Relaxed structures: P63/mmc TaS2(0001) on Fdd2 Y3Ge5(001)

5 cells of TaS2(0001) on 1 of Y3Ge5(001), with [1-100] along [100]; the film is strained by +4.2% and −0.2% in the plane and −1.3% along its normal. The learned potential PET-MAD placed the film on the substrate, for up to three pairs of terminations. DFT then relaxed up to 6 Å on each side of the interface, with the rest of the substrate held and the rest of the film rigid, and the same atoms of each slab alone.

The interface (20 Ge, 20 S, 10 Ta and 12 Y atoms), relaxed in r2SCAN+rVV10:
62
Lattice="5.7444 0 0 -2.8722 8.6555 0 0 0 38.4" pbc="T T F"
Ge 1.438 1.596 7.338
Ge 1.439 7.066 7.337
Y 4.266 1.355 8.36
Y -1.39 7.3 8.373
Y 1.438 4.33 8.576
Ge -1.435 4.328 9.237
Ge 1.263 1.289 9.767
Ge 1.608 7.368 9.768
Ge 2.96 2.829 10.821
Ge -0.089 5.826 10.82
Y -0.036 2.88 11.902
Y 2.907 5.777 11.899
Y 2.872 0.001 11.987
Ge 0 0 12.793
Ge 2.526 3.21 13.302
Ge 0.346 5.446 13.302
Ge 4.303 1.514 14.247
Ge -1.431 7.142 14.247
Y 1.433 1.337 15.439
Y -1.426 4.34 15.411
Ge 1.458 4.357 15.408
Y 1.43 7.337 15.488
Ge -1.453 7.159 16.731
Ge 4.303 1.584 16.779
Ge 0.431 3.286 17.454
Ge 2.558 5.357 17.541
Ge 2.855 0.012 18.134
Y 5.724 0.019 19.055
Y -0.163 5.771 19.076
Y 2.694 2.805 19.247
Ge -0.251 2.829 19.879
Ge 2.573 5.976 19.936
S 2.894 1.665 21.903
S 0.016 6.769 21.897
S 2.897 8.564 21.908
S 0.035 3.343 22.111
S 2.935 5.083 22.064
Ta -0.887 8.543 23.444
Ta 4.797 1.58 23.524
Ta 1.93 6.857 23.505
Ta 1.995 3.329 23.565
Ta -0.877 5.131 23.568
S 2.882 1.588 25.026
S 0.018 3.329 25.044
S 2.887 5.119 25.035
S 0.024 6.862 25.029
S -2.804 8.544 24.986
S 0.91 1.638 27.962
S 3.782 3.369 27.962
S 0.91 5.1 27.962
S -1.962 6.831 27.962
S 0.91 8.562 27.962
Ta 4.725 1.64 29.484
Ta 1.853 3.371 29.484
Ta -1.02 5.102 29.484
Ta 1.853 6.833 29.484
Ta -1.02 8.564 29.484
S 0.911 1.636 31.023
S 3.783 3.367 31.023
S 0.911 5.098 31.023
S -1.961 6.83 31.023
S 0.911 8.561 31.023

The strained slab of P63/mmc TaS2(0001) alone (20 S and 10 Ta atoms), relaxed in r2SCAN+rVV10:
30
Lattice="5.7444 0 0 -2.8722 8.6555 0 0 0 22.4" pbc="T T F"
S 2.94 1.654 6.653
S 0.068 3.385 6.653
S 2.94 5.117 6.653
S 0.068 6.848 6.653
S -2.804 8.579 6.653
Ta 4.856 1.649 8.191
Ta 1.984 3.381 8.191
Ta -0.888 5.112 8.191
Ta 1.984 6.843 8.191
Ta -0.888 8.574 8.191
S 2.939 1.651 9.72
S 0.067 3.383 9.72
S 2.939 5.114 9.72
S 0.067 6.845 9.72
S -2.806 8.576 9.72
S 0.889 1.653 12.667
S 3.761 3.384 12.667
S 0.889 5.115 12.667
S -1.983 6.846 12.667
S 0.889 8.577 12.667
Ta 4.704 1.654 14.189
Ta 1.831 3.385 14.189
Ta -1.041 5.117 14.189
Ta 1.832 6.848 14.189
Ta -1.041 8.579 14.189
S 0.89 1.651 15.728
S 3.762 3.382 15.728
S 0.89 5.113 15.728
S -1.982 6.844 15.728
S 0.89 8.575 15.728
